Relaxed structures: amorphous SiO2/HfO2 with an oxide layer of 75% Cs and 25% Na

Each slab has the added oxide between SiO2 below and HfO2 above. Learned potentials melted, quenched and relaxed it. DFT then relaxed only its middle, for up to 12 steps.

A slab (Cs6Hf24Na2O100Si24), relaxed in r2SCAN:
156
Lattice="10.5 0 0 0 10.5 0 0 0 30" pbc="T T F"
O 3.506 0.895 5.213
O 6.03 0.002 5.341
O 8.492 1.073 5.441
O 0.724 1.404 5.364
O 3.828 8.836 5.652
Si 4.524 10.298 5.877
Si 2.151 1.126 6.096
Si 9.848 1.529 6.221
O 1.508 7.546 6.214
Si 7.138 0.727 6.286
O 4.62 3.964 6.326
O 7.426 4.479 6.27
O 1.972 4.996 6.423
O 9.909 5.659 6.504
O 9.697 3.078 6.628
Si 2.565 8.672 6.697
O 1.912 10.171 6.818
O 6.497 2.115 6.857
Si 6.124 3.7 6.929
Si 0.924 6.165 6.888
O 2.488 2.455 6.992
Si 3.104 3.962 6.993
Si 8.919 4.444 6.976
O 4.598 0.019 7.515
O 9.974 0.565 7.534
O 7.571 10.186 7.47
O 3.237 8.404 8.171
Si 8.942 10.105 8.352
O 6.092 4.233 8.472
O 3.309 4.565 8.458
O 0.801 6.593 8.457
O 8.658 4.427 8.594
O 9.435 8.549 8.587
Si 4.135 9.627 8.8
O 3.004 0.103 9.416
Si 0.12 7.748 9.393
Si 7.283 4.602 9.532
O 8.872 0.588 9.6
O 1.756 2.658 9.8
Si 3.119 3.637 9.837
O 5.234 9.367 9.924
O 1.025 8.979 9.997
O 6.903 6.075 10.136
Si 2.598 1.318 10.332
O 3.97 2.276 10.42
O 10.156 6.983 10.74
O 7.278 3.637 10.845
O 3.341 4.592 11.063
Si 8.683 0.581 11.166
O 7.169 0.163 11.322
Si 5.939 9.654 11.375
O 1.754 0.541 11.536
Si 0.825 9.681 11.461
Si 6.343 6.683 11.565
O 4.721 6.61 11.715
O 6.659 8.259 11.71
O 9.786 10.082 11.746
O 8.9 1.955 11.943
O 1.941 6.352 12.027
Si 3.426 5.727 12.246
Si 0.473 6.96 12.167
Si 7.69 2.989 12.301
O 5.021 10.36 12.493
O 0.934 8.508 12.581
Na 4.361 3.233 12.728
O 7.189 6.034 12.756
O 6.406 2.236 12.963
O 9.945 6.21 13.14
O 8.474 3.975 13.308
Si 5.481 0.985 13.729
O 3.646 5.115 13.661
Si 8.476 5.582 13.693
O 4.105 1.625 14.191
Cs 0.929 2.578 14.245
Cs 8.733 9.032 14.383
Cs 3.388 8.965 14.731
O 6.332 0.216 14.819
O 8.32 5.964 15.18
O 0.68 10.105 15.62
Cs 5.624 5.309 16.255
Na 3.465 1.778 16.466
O 8.49 0.319 16.811
O 5.521 8.661 16.791
Hf 6.474 10.394 16.978
Hf 10.474 0.396 17.192
O 1.287 2.012 17.227
O 5.423 1.512 17.492
Cs 1.801 7.374 17.48
Cs 8.859 7.47 17.663
O 3.977 6.266 18.553
O 0.239 9.519 18.573
O 7.01 4.015 18.808
O 10.457 4.16 18.85
O 6.718 6.635 18.759
O 3.621 9.226 18.801
O 6.762 9.491 18.795
O 3.489 3.444 18.886
Hf 5.197 7.902 18.981
Hf 1.56 2.739 19.14
O 10.114 1.518 19.317
Hf 5.425 2.619 19.254
Hf 8.729 3.015 19.266
O 7.342 1.624 19.663
O 1.97 1.053 20.098
O 1.744 6.322 20.203
Hf 3.549 5.335 20.279
O 4.98 1.088 20.399
Hf 6.919 5.528 20.38
O 8.844 6.293 20.397
Hf 0.147 10.282 20.407
Hf 3.442 10.197 20.469
Hf 6.889 10.394 20.53
Hf 0.083 5.36 20.569
O 5.294 3.966 20.843
O 5.147 6.538 20.752
O 1.661 3.83 20.92
O 5.272 9.098 20.927
O 8.768 9.6 20.894
O 8.8 3.78 20.992
O 1.716 9.162 21.015
O 0.004 5.096 22.605
O 3.489 5.097 22.605
O 6.993 5.096 22.601
O 0.002 10.348 22.609
O 3.498 10.346 22.613
O 7.001 10.347 22.615
O 0.003 2.57 22.808
O 3.501 2.57 22.806
O 7.005 2.571 22.803
O 3.496 7.821 22.806
O 6.998 7.82 22.798
O 10.497 7.822 22.801
Hf 1.751 3.687 23.094
Hf 5.251 3.686 23.087
Hf 8.754 3.685 23.09
Hf 1.747 8.938 23.094
Hf 5.248 8.938 23.097
Hf 8.749 8.938 23.093
Hf 0.003 1.099 24.197
Hf 3.502 1.101 24.197
Hf 7.003 1.103 24.197
Hf 3.494 6.348 24.191
Hf 6.996 6.351 24.186
Hf 10.497 6.352 24.19
O 1.754 2.25 24.624
O 5.255 2.25 24.616
O 8.752 2.251 24.623
O 1.748 5.058 24.567
O 5.244 5.057 24.556
O 8.747 5.06 24.557
O 1.743 7.5 24.62
O 5.249 7.498 24.619
O 8.744 7.5 24.617
O 1.749 10.307 24.569
O 5.251 10.308 24.57
O 8.756 10.307 24.567

A slab (Cs6Hf24Na2O100Si24), relaxed in r2SCAN:
156
Lattice="10.5 0 0 0 10.5 0 0 0 30" pbc="T T F"
O 4.682 3.587 5.324
O 3.889 1.062 5.408
O 7.399 4.626 5.436
O 5.248 6.187 5.401
O 4.439 8.883 5.498
O 0.279 1.008 5.84
O 2.062 2.992 5.76
Si 5.783 4.693 5.819
Si 3.622 2.554 6.047
O 9.86 3.636 6.012
O 8.658 9.953 6.096
O 9.553 6.292 6.17
Si 5.192 7.603 6.196
Si 4.602 10.347 6.205
Si 0.587 2.57 6.332
Si 8.778 4.847 6.336
O 6.201 0.14 6.372
O 6.732 8.081 6.473
O 0.325 8.695 6.607
Si 10.162 10.208 6.638
Si 7.301 9.563 6.875
Si 10.303 7.266 7.261
O 5.727 4.439 7.411
O 4.367 7.405 7.566
O 3.867 2.398 7.666
O 4.069 10.345 7.75
O 0.714 2.523 7.948
O 8.222 4.952 7.883
O 1.017 6.368 7.877
O 10.142 0.188 8.192
O 9.318 7.638 8.505
O 7.586 9.566 8.478
Si 6.739 4.906 8.569
Si 4.22 1.172 8.692
Si 10.347 1.604 8.959
Si 4.479 6.776 9.039
O 5.858 5.998 9.297
O 3.062 6.123 9.378
Si 1.594 6.857 9.352
O 9.049 2.333 9.504
Si 8.448 8.61 9.49
O 1.477 8.508 9.558
O 5.515 0.939 9.658
O 3.078 1.566 9.8
O 7.003 3.904 9.846
O 0.739 0.82 10.117
O 4.702 7.986 10.072
O 9.571 9.289 10.434
Si 0.643 9.67 10.421
Si 8.439 3.461 10.511
O 7.403 7.894 10.469
O 1.19 3.505 10.581
O 9.422 4.723 10.611
O 0.896 6.235 10.64
Si 2.399 2.51 10.911
Si 5.948 0.512 11.215
Si 5.911 7.979 11.205
O 7.542 0.725 11.339
Si 0.404 4.818 11.32
O 3.593 3.376 11.688
O 5.684 9.507 11.714
Na 5.687 4.679 11.77
O 1.202 9.657 11.943
O 8.201 2.997 12.032
O 5.04 1.364 12.269
O 2.228 1.569 12.344
O 5.72 6.84 12.27
O 10.009 1.116 12.513
Si 8.382 1.432 12.605
Si 3.82 2.235 12.898
O 0.566 4.918 12.864
Si 0.938 0.462 12.96
Cs 2.773 7.129 13.143
O 7.744 1.169 13.985
Cs 9.29 7.027 14.162
O 1.245 0.114 14.428
O 3.966 2.602 14.381
Na 5.92 1.605 15.122
Cs 1.344 4.171 16.189
Cs 9.028 10.236 16.311
Cs 7.623 4.408 16.522
Cs 3.099 9.744 16.538
O 10.347 6.851 16.716
O 6.961 1.764 16.966
O 9.309 3.364 18.513
O 8.014 8.562 18.528
Hf 0.019 6.896 18.638
O 1.827 8.181 18.595
O 4.873 0.404 18.747
O 4.88 2.927 18.701
O 1.74 5.662 18.714
O 5.029 8.189 18.734
O 1.58 0.458 18.787
Hf 6.605 1.62 18.821
O 1.648 2.94 18.779
O 5.124 5.708 18.783
O 8.537 5.959 18.834
O 8.642 0.745 18.947
Hf 3.39 6.977 19.241
Hf 6.801 7.096 19.247
Hf 3.297 1.775 19.31
Hf 10.394 1.831 19.299
O 6.987 3.246 20.038
O 10.244 8.464 20.015
Hf 8.717 4.418 20.203
Hf 1.521 9.511 20.242
Hf 8.503 9.63 20.208
Hf 5.167 4.295 20.25
Hf 1.603 4.35 20.332
Hf 5.054 9.566 20.326
O 10.435 5.683 20.632
O 3.307 8.394 20.644
O 6.727 0.405 20.662
O 3.359 3.18 20.7
O 6.781 8.381 20.736
O 3.319 0.408 20.791
O 10.38 0.365 20.792
O 10.395 3.13 20.78
O 6.838 5.649 20.775
O 3.354 5.671 20.765
O 1.589 4.505 22.422
O 5.088 4.505 22.421
O 8.584 4.507 22.424
O 1.599 9.755 22.418
O 5.1 9.755 22.423
O 8.594 9.757 22.419
O 1.592 1.785 22.612
O 5.093 1.783 22.619
O 8.592 1.787 22.616
O 1.593 7.034 22.616
O 5.095 7.034 22.618
O 8.594 7.035 22.617
Hf 3.342 0.671 22.902
Hf 6.843 0.67 22.905
Hf 10.342 0.672 22.898
Hf 3.343 5.921 22.903
Hf 6.842 5.92 22.906
Hf 10.342 5.921 22.905
Hf 1.589 3.256 24.005
Hf 5.089 3.258 24.007
Hf 8.589 3.257 24.009
Hf 1.596 8.509 24.004
Hf 5.097 8.508 24.008
Hf 8.596 8.508 24.006
O 3.337 2.113 24.428
O 6.841 2.11 24.433
O 10.341 2.109 24.429
O 3.338 4.556 24.379
O 6.833 4.553 24.382
O 10.335 4.552 24.378
O 3.345 7.364 24.428
O 6.847 7.36 24.433
O 10.346 7.362 24.432
O 3.347 9.806 24.379
O 6.848 9.804 24.381
O 10.345 9.804 24.371

A slab (Cs6Hf24Na2O100Si24), relaxed in r2SCAN:
156
Lattice="10.5 0 0 0 10.5 0 0 0 30" pbc="T T F"
O 6.337 0.711 5.323
O 6.951 3.549 5.253
O 4.456 2.57 5.624
O 8.089 6.135 5.579
O 9.718 8.455 5.636
Si 6.037 2.273 5.765
O 7.079 8.586 5.805
O 1.895 8.942 5.787
O 0.237 0.528 5.93
Si 7.242 4.876 6.226
Si 8.378 7.651 6.171
Si 0.393 9.435 6.229
Si 6.135 9.835 6.245
O 2.039 2.406 6.26
O 3.613 6.975 6.315
O 4.548 9.423 6.295
O 5.799 5.492 6.619
Si 3.227 8.515 6.642
Si 0.662 1.818 6.836
O 9.952 2.892 6.751
Si 3.451 2.865 6.879
O 3.433 4.455 7.162
Si 4.321 5.8 7.185
O 6.229 2.314 7.362
O 8.01 4.345 7.57
O 6.647 10.227 7.742
O 8.595 7.397 7.758
O 0.296 9.447 7.842
Si 8.977 3.139 8.034
O 2.76 8.645 8.216
O 3.767 2.085 8.297
Si 6.831 1.205 8.363
O 0.946 1.65 8.447
O 8.358 1.677 8.465
O 4.397 6.359 8.682
Si 1.286 8.733 8.904
O 0.512 7.299 9.08
Si 9.379 7.274 9.203
O 9.815 3.403 9.396
Na 6.495 8.665 9.485
O 5.876 1.165 9.665
Si 0.717 2.64 9.719
Si 4.295 1.68 9.786
O 1.73 3.882 9.938
O 8.967 5.9 9.925
O 8.825 8.517 10.092
O 3.295 0.52 10.239
Si 4.202 6.43 10.305
O 1.279 9.497 10.3
O 2.61 6.315 10.561
O 4.821 7.82 10.84
O 4.351 2.771 10.929
O 0.893 1.6 10.951
Si 1.897 0.287 11.052
Si 1.821 5.017 11.127
O 4.952 5.223 11.065
Si 9.246 5.57 11.532
O 0.391 5.423 11.709
O 6.93 8.895 11.701
Si 8.56 8.586 11.772
Si 4.365 3.992 12.021
O 8.502 4.353 12.167
O 8.807 7.007 12.241
O 2.766 4.367 12.288
Si 5.5 8.343 12.319
Cs 7.338 1.58 12.512
O 2.174 0.066 12.59
O 9.302 9.668 12.595
O 4.685 9.698 12.722
Na 6.763 5.404 13.093
O 5.214 3.764 13.306
O 5.692 7.274 13.44
Si 3.25 9.762 13.571
O 2.756 8.354 14.015
Cs 0.495 2.567 14.076
O 3.54 0.377 14.735
Cs 0.134 7.492 14.71
Cs 3.6 6.043 15.245
Cs 6.379 9.426 16.019
Si 2.724 0.68 16.132
O 0.939 4.608 16.144
O 1.246 10.482 16.08
O 2.639 2.294 16.321
Cs 5.65 3.062 16.727
O 3.681 0.074 17.305
O 8.793 0.476 17.421
O 9.556 8.232 17.361
Hf 1.715 3.696 17.544
Hf 0.004 10.035 17.663
O 8.152 2.921 18.189
O 2.95 5.055 18.367
O 1.115 1.226 18.567
O 6.949 9.027 18.832
O 1.617 9.089 18.8
O 7.781 5.79 18.963
Hf 8.597 7.775 19.028
O 0.406 3.857 19.073
Hf 2.906 0.15 19.159
Hf 8.127 0.996 19.243
O 6.172 1.707 19.177
Hf 8.928 4.035 19.442
O 3.261 2.105 19.635
O 9.595 9.716 19.626
O 4.822 6.886 20.137
O 10.039 7.162 20.192
O 9.491 2.11 20.294
Hf 3.168 5.535 20.261
Hf 1.028 2.229 20.432
O 4.476 10.403 20.415
O 4.841 4.206 20.471
Hf 6.37 5.633 20.523
Hf 5.025 2.123 20.617
Hf 0.725 8.661 20.567
Hf 5.975 9.054 20.552
O 7.223 0.123 20.996
O 1.729 0.264 20.973
O 7.529 3.959 20.967
O 2.192 7.249 20.97
O 7.298 7.431 21.002
O 2.115 3.903 21.055
O 0.812 2.059 22.636
O 6.06 2.06 22.643
O 0.812 5.56 22.638
O 6.061 5.559 22.644
O 0.812 9.059 22.639
O 6.062 9.058 22.643
O 3.339 2.054 22.838
O 8.587 2.054 22.839
O 3.339 5.555 22.837
O 8.588 5.555 22.838
O 3.34 9.055 22.835
O 8.59 9.054 22.839
Hf 2.227 0.304 23.122
Hf 7.476 0.303 23.128
Hf 2.227 3.804 23.121
Hf 7.475 3.805 23.127
Hf 2.226 7.304 23.121
Hf 7.476 7.304 23.127
Hf 4.812 2.053 24.228
Hf 10.064 2.054 24.222
Hf 4.811 5.554 24.227
Hf 10.063 5.554 24.223
Hf 4.811 9.053 24.226
Hf 10.064 9.053 24.225
O 0.859 0.308 24.595
O 3.667 0.304 24.65
O 6.107 0.306 24.6
O 0.859 3.806 24.593
O 3.666 3.805 24.649
O 6.108 3.806 24.601
O 8.919 3.805 24.649
O 0.86 7.307 24.596
O 3.666 7.304 24.648
O 6.107 7.307 24.601
O 8.919 0.304 24.651
O 8.918 7.303 24.652

A slab (Cs6Hf24Na2O100Si24), relaxed in r2SCAN:
156
Lattice="10.5 0 0 0 10.5 0 0 0 30" pbc="T T F"
O 7.549 8.555 5.227
O 9.002 6.321 5.408
O 10.416 8.448 5.364
O 5.518 10.246 5.571
O 6.22 2.295 5.758
Si 8.935 7.883 5.768
O 3.552 1.296 5.868
O 8.865 1.651 5.952
O 2.024 6.709 6.021
O 2.268 9.375 5.98
O 0.997 1.225 6.097
Si 5.123 1.172 6.249
O 8.237 4.099 6.218
O 0.493 4.634 6.167
Si 1.264 8.144 6.267
Si 6.49 9.203 6.306
Si 9.44 5.14 6.436
Si 2.34 0.419 6.503
Si 7.66 2.62 6.471
Si 10.136 1.412 6.922
Si 1.809 5.321 6.887
O 3.163 4.462 7.189
O 5.609 8.139 7.161
O 8.773 8.165 7.377
O 7.305 10.165 7.354
O 9.89 0.076 7.8
O 0.75 8.021 7.817
O 5.156 1.197 7.887
O 9.471 5.821 7.914
O 10.246 2.674 7.95
O 2.434 0.303 8.112
O 7.465 2.416 8.075
Si 8.641 9.618 8.079
O 1.423 5.681 8.44
O 5.323 3.706 8.587
Si 4.047 4.688 8.581
O 4.529 6.225 8.593
Si 0.167 6.698 8.613
Si 5.025 7.752 8.637
Si 6.013 2.256 8.784
O 3.753 8.69 9.054
Si 2.778 9.91 9.445
Si 0.025 2.722 9.584
O 8.281 9.43 9.634
O 6.218 7.781 9.716
O 3.236 4.388 9.921
O 1.098 1.613 10.057
O 10.342 7.11 10.127
O 0.553 4.135 10.207
O 1.685 8.968 10.245
O 5.909 1.944 10.35
O 9.156 2.411 10.402
O 3.31 0.545 10.522
Si 7.16 8.777 10.653
Cs 7.715 5.185 10.796
Si 1.992 4.493 10.953
Si 1.119 7.63 11.039
O 6.032 9.913 11.071
Si 2.185 1.498 11.282
O 1.906 6.171 11.368
O 9.861 0.081 11.495
Si 6.082 0.932 11.628
Si 9.115 1.51 11.769
O 2.354 3.052 11.809
O 7.708 7.967 11.877
O 7.589 1.203 12.073
O 0.652 8.383 12.415
O 1.709 0.5 12.503
Si 0.394 10.02 12.608
Cs 4.473 7.875 12.817
O 5.185 1.204 12.949
O 9.65 2.174 13.126
Na 9.018 8.03 13.692
O 10.214 10.118 14.052
Si 5.486 0.689 14.555
O 7.115 0.699 14.706
Hf 9.013 1.106 14.81
O 4.746 9.811 14.78
Cs 2.129 0.86 15.682
O 4.985 1.763 15.72
O 9.445 7.39 15.818
O 0.408 7.753 15.84
O 9.643 2.486 16.09
O 9.275 10.469 16.518
Cs 0.74 5.005 16.593
Cs 7.328 5.183 17.127
Cs 3.832 8.201 17.092
Hf 9.985 8.714 17.354
Hf 5.501 1.711 17.673
O 7.394 1.963 17.797
Hf 9.348 1.598 17.868
O 1.236 9.36 17.983
O 0.882 1.57 18.424
O 4.874 3.272 18.633
O 4.876 0.149 18.669
O 5.749 6.944 18.66
O 9.782 7.184 18.66
O 9.452 10.275 19.039
O 9.699 3.364 19.106
Hf 1.131 10.232 19.779
Hf 1.09 2.783 20.001
O 2.51 4.166 20.099
O 2.557 1.281 20.309
O 2.672 9.123 20.279
O 7.833 5.559 20.395
Hf 6.21 6.988 20.432
Hf 4.311 3.495 20.529
Hf 9.415 6.935 20.548
O 7.847 8.361 20.612
Hf 4.19 10.4 20.557
O 7.951 1.7 20.655
Hf 8.613 3.646 20.753
Hf 8.576 10.308 20.822
Na 2.665 6.862 20.894
O 0.052 1.407 21.107
O 10.327 5.096 21.115
O 5.213 5.199 21.097
O 5.262 8.714 21.131
O 10.426 8.847 21.055
O 5.106 1.705 21.159
O 3.946 3.425 22.768
O 9.199 3.428 22.758
O 3.948 6.922 22.767
O 9.199 6.92 22.758
O 3.952 10.421 22.766
O 9.202 10.42 22.758
O 1.226 3.416 22.96
O 6.473 3.421 22.963
O 1.226 6.916 22.962
O 6.475 6.919 22.963
O 1.229 10.417 22.957
O 6.476 10.419 22.959
Hf 0.117 1.666 23.242
Hf 0.113 5.167 23.245
Hf 0.116 8.665 23.242
Hf 5.364 1.669 23.251
Hf 5.361 5.17 23.253
Hf 5.364 8.67 23.251
Hf 7.951 3.42 24.345
Hf 7.952 6.918 24.346
Hf 2.699 10.416 24.349
Hf 7.953 10.418 24.343
Hf 2.697 3.415 24.352
Hf 2.698 6.915 24.352
O 3.994 1.669 24.723
O 9.246 1.672 24.712
O 3.992 5.17 24.726
O 9.245 5.172 24.719
O 3.994 8.668 24.723
O 9.246 8.668 24.714
O 1.552 1.664 24.773
O 6.807 1.669 24.773
O 1.551 5.164 24.775
O 6.804 5.169 24.776
O 1.552 8.668 24.773
O 6.806 8.671 24.774

A slab (Cs6Hf24Na2O100Si24), relaxed in r2SCAN:
156
Lattice="10.5 0 0 0 10.5 0 0 0 30" pbc="T T F"
O 5.884 4.93 5.306
O 6.747 2.186 5.392
O 7.482 9.965 5.458
O 4.007 6.961 5.59
O 6.456 7.503 5.604
O 4.28 2.982 5.755
O 2.08 8.963 5.798
O 2.395 1.121 5.874
O 1.597 6.34 5.928
Si 5.82 3.424 5.962
O 1.711 3.65 5.958
Si 5.43 6.338 6.034
Si 7.099 0.85 6.258
Si 2.645 7.499 6.28
O 8.898 7.745 6.317
Si 7.484 8.54 6.27
Si 2.865 2.581 6.395
O 9.919 5.189 6.377
Si 1.023 4.974 6.569
Si 1.762 10.338 6.629
O 0.201 0.15 6.958
O 5.765 0.5 7.158
Si 9.241 6.435 7.207
O 8.332 1.097 7.278
O 6.34 3.605 7.503
O 5.428 6.012 7.649
O 7.07 8.876 7.818
O 7.943 5.783 7.898
O 2.886 7.628 7.884
O 3.097 2.569 7.994
Si 9.657 0.679 8.089
O 2.472 10.2 8.072
O 1.308 4.886 8.171
Si 6.574 5.019 8.285
O 10.321 6.966 8.328
Si 6.027 9.979 8.409
Si 3.154 8.936 8.806
O 10.076 2.051 8.883
O 4.735 9.194 8.937
Si 0.967 6.109 9.257
O 9.524 10.148 9.37
O 6.644 0.315 9.626
Si 3.108 2.579 9.577
O 6.628 4.796 9.884
O 3.668 1.157 10.165
O 1.67 2.844 10.205
O 3.986 3.766 10.229
O 2.455 8.729 10.215
Si 0.107 2.6 10.293
O 9.861 3.933 10.736
Cs 8.269 7.422 10.942
Si 9.708 10.473 10.983
Si 6.806 0.857 11.138
O 7.018 2.464 11.177
O 10.383 1.373 11.322
Si 6.781 4.083 11.377
O 8.173 0.036 11.625
O 0.242 9.37 11.602
Si 1.868 8.996 11.697
Si 3.858 0.928 11.774
Si 3.877 3.957 11.869
O 5.445 0.476 11.975
O 8.007 4.806 12.149
O 5.416 4.391 12.209
O 2.76 5.029 12.271
O 2.801 10.263 12.264
Si 9.653 4.407 12.351
O 0.099 5.775 12.386
O 3.619 2.404 12.454
O 1.982 7.639 12.517
Si 1.629 6.066 13.01
O 9.941 3.358 13.444
O 1.731 5.954 14.537
Cs 8.247 1.371 14.858
O 6.538 3.557 15.59
Cs 5.715 6.432 15.557
Cs 1.965 2.695 15.75
Cs 1.181 9.308 15.984
O 8.959 8.43 16.165
Na 2.203 6.14 16.618
Cs 9.111 4.677 16.917
O 3.78 8.06 16.969
O 9.797 1.768 17.069
O 3.978 4.434 17.096
Na 5.497 9.825 17.133
Hf 5.652 3.198 17.196
O 4.588 1.461 17.311
Hf 8.83 8.316 18.032
O 7.427 6.893 18.25
O 7.272 2.369 18.363
O 7.608 10.03 18.402
O 10.35 7.042 18.49
Hf 8.996 1.09 18.637
O 10.168 9.838 18.618
O 2.292 2.833 18.683
O 2.368 6.303 18.741
O 2.508 10.021 18.747
O 6 4.572 18.767
Hf 3.542 8.111 18.887
Hf 3.808 4.806 19.066
Hf 3.671 1.294 19.16
O 5.157 9.128 19.241
O 4.709 6.532 19.769
O 4.475 3.103 19.898
O 10.433 4.564 19.866
Hf 6.689 6.293 19.97
O 10.423 1.374 20.072
Hf 0.909 6.304 20.128
Hf 1.009 9.997 20.149
Hf 6.481 2.87 20.2
Hf 6.627 9.94 20.232
O 5.326 0.983 20.262
Hf 1.094 3.026 20.255
O 0.071 8.147 20.469
O 7.798 1.187 20.682
O 2.404 4.684 20.744
O 7.523 8.111 20.689
O 2.355 8.194 20.699
O 2.359 1.142 20.771
O 7.533 4.608 20.76
O 1.192 2.909 22.357
O 6.443 2.907 22.359
O 1.188 6.397 22.367
O 6.439 6.396 22.361
O 1.19 9.895 22.357
O 6.441 9.897 22.354
O 3.716 2.9 22.548
O 3.712 9.893 22.545
O 8.966 2.903 22.555
O 3.713 6.396 22.561
O 8.964 6.4 22.564
O 8.964 9.901 22.552
Hf 2.601 1.147 22.834
Hf 7.851 1.151 22.842
Hf 2.597 4.647 22.847
Hf 7.848 4.651 22.849
Hf 2.596 8.144 22.846
Hf 7.848 8.149 22.843
Hf 5.182 2.896 23.938
Hf 10.436 2.901 23.942
Hf 5.184 6.394 23.944
Hf 5.181 9.894 23.933
Hf 10.432 9.9 23.939
Hf 10.432 6.399 23.95
O 6.472 1.148 24.306
O 1.224 1.151 24.301
O 1.224 4.646 24.321
O 6.472 4.648 24.318
O 6.472 8.148 24.31
O 1.223 8.151 24.318
O 4.034 1.144 24.359
O 9.285 1.15 24.37
O 4.033 4.642 24.373
O 9.285 4.649 24.378
O 4.034 8.149 24.37
O 9.283 8.155 24.372

A slab (Cs6Hf24Na2O100Si24), relaxed in r2SCAN:
156
Lattice="10.5 0 0 0 10.5 0 0 0 30" pbc="T T F"
O 0.84 8.941 5.168
O 9.098 7.178 5.411
O 3.725 9.862 5.432
O 5.346 7.885 5.487
O 6.382 10.398 5.622
O 1.665 0.791 5.735
O 8.989 4.465 5.673
O 8.192 1.866 5.828
O 2.261 3.598 5.9
O 4.191 5.452 5.864
O 6.791 5.821 5.888
Si 9.937 8.491 5.947
Si 2.143 9.735 5.873
O 8.937 9.77 6.037
Si 5.168 9.394 6.055
Si 8.383 5.905 6.157
Si 7.77 0.373 6.336
Si 5.375 6.476 6.286
Si 1.586 2.216 6.497
Si 9.028 3.075 6.525
O 0.037 2.566 6.703
Si 2.922 4.879 6.691
O 1.899 6.135 6.93
O 2.336 8.826 7.234
O 10.449 7.977 7.402
Si 1.474 7.513 7.71
O 5.347 9.317 7.684
O 8.534 5.994 7.783
O 7.542 0.557 7.932
O 2.355 1.893 7.884
O 5.153 6.781 7.883
O 8.458 3.424 8.023
O 3.437 4.273 8.122
Si 5.214 8.133 8.798
Si 2.932 2.97 8.937
Si 8.52 4.809 8.893
O 1.856 7.133 9.207
Si 7.48 0.368 9.535
O 9.983 4.803 9.586
O 6.492 7.765 9.711
O 4.118 2.268 9.752
O 4.024 8.491 9.784
O 5.893 0.212 9.915
O 1.788 3.533 10.001
O 7.367 5.168 9.975
O 8.415 9.635 9.985
O 7.933 1.61 10.51
O 0.172 8.423 10.534
Si 0.635 4.47 10.65
Si 4.799 1.147 10.691
Si 7.095 6.631 10.699
Si 1.384 7.399 10.716
O 8.543 7.212 11.112
Si 9.187 8.7 11.066
O 3.64 0.143 11.237
O 1.147 5.886 11.295
Si 3.769 9.007 11.3
O 2.422 8.179 11.69
O 5.654 1.972 11.81
O 10.396 3.674 11.886
Si 7.266 1.757 12.002
O 6.2 6.442 12.013
O 4.922 8.699 12.33
O 9.323 9.355 12.521
O 7.925 3.097 12.666
Si 9.222 3.981 12.94
O 7.454 0.536 12.995
Si 5.791 7.588 13.186
O 7.136 8.446 13.541
Si 8.178 9.697 13.68
O 9.353 4.898 14.15
Cs 5.07 3.963 14.384
O 5.078 6.922 14.392
Cs 1.547 6.437 14.603
Cs 1.297 0.296 15.114
O 8.745 9.953 15.106
O 3.097 2.348 15.72
Cs 7.15 7.48 16.494
O 2.454 8.206 16.585
O 2.644 5.137 16.995
Cs 8.065 1.741 17.126
Hf 2.75 3.186 17.411
O 0.844 2.279 17.546
Hf 3.388 6.964 17.716
Na 3.416 10.293 17.705
O 5.199 5.813 17.902
O 4.8 8.572 18.123
O 4.513 2.28 18.269
Cs 0.002 8.817 18.361
O 2.184 7.105 19.308
O 1.886 0.376 19.417
Hf 0.538 1.955 19.492
O 2.077 3.482 19.471
O 7.069 3.799 19.527
O 7.128 7.323 19.533
O 9.331 0.834 19.642
O 6.481 0.263 19.694
Na 0.678 5.294 19.708
Hf 5.884 5.559 19.697
Hf 5.578 2.263 19.925
Hf 5.633 8.804 19.87
O 9.909 3.363 20.287
O 4.685 4.121 20.495
O 4.694 6.949 20.571
O 3.995 9.301 20.848
O 9.363 5.792 20.857
O 9.268 9.011 20.989
Hf 8.092 0.167 21.072
Hf 2.671 0.22 21.213
O 4.101 1.749 21.152
Hf 2.917 3.615 21.238
Hf 8.325 3.991 21.169
Hf 2.832 7.397 21.171
Hf 8.277 7.346 21.255
O 1.542 2.001 21.642
O 7.193 2.082 21.595
O 2.066 5.495 21.641
O 6.93 5.556 21.675
O 1.642 8.986 21.73
O 6.809 9.02 21.681
O 2.881 0.272 23.336
O 8.13 0.269 23.328
O 2.883 3.77 23.337
O 8.132 3.781 23.328
O 2.885 7.276 23.335
O 8.135 7.267 23.328
O 0.355 0.274 23.522
O 5.604 0.274 23.524
O 0.358 3.774 23.523
O 5.605 3.774 23.523
O 0.36 7.275 23.527
O 5.608 7.273 23.521
Hf 1.475 2.024 23.819
Hf 6.721 2.024 23.811
Hf 1.477 5.524 23.819
Hf 6.729 5.524 23.814
Hf 1.477 9.025 23.82
Hf 6.724 9.024 23.81
Hf 4.14 0.272 24.919
Hf 9.388 0.272 24.911
Hf 4.143 3.772 24.919
Hf 9.39 3.773 24.912
Hf 4.145 7.272 24.917
Hf 9.39 7.271 24.914
O 0.038 2.023 25.34
O 2.849 2.022 25.29
O 5.291 2.023 25.343
O 8.098 2.025 25.276
O 0.043 5.522 25.342
O 2.854 5.525 25.289
O 5.296 5.523 25.341
O 8.101 5.526 25.289
O 0.04 9.025 25.344
O 2.851 9.025 25.292
O 5.294 9.022 25.34
O 8.099 9.021 25.28
